Relaxed crystal structures

Bi2TeSe2 (Pnma), relaxed in r2SCAN+rVV10:
{"group": "Pnma", "cell": {"a": 12.72, "b": 4.191, "c": 11.845}, "sites": [["Bi", "4c", 0.0177, 0.25, 0.1791], ["Bi", "4c", 0.357, 0.25, 0.9618], ["Se", "4c", 0.0524, 0.25, 0.6318], ["Se", "4c", 0.2036, 0.25, 0.3105], ["Te", "4c", 0.3668, 0.25, 0.5502]]}

Bi2TeSe2 (Pnma), relaxed in r2SCAN+rVV10:
{"group": "Pnma", "cell": {"a": 12.347, "b": 4.209, "c": 11.78}, "sites": [["Bi", "4c", 0.0227, 0.25, 0.1617], ["Bi", "4c", 0.3424, 0.25, 0.9487], ["Te", "4c", 0.0637, 0.25, 0.6403], ["Se", "4c", 0.2151, 0.25, 0.296], ["Se", "4c", 0.3729, 0.25, 0.5461]]}
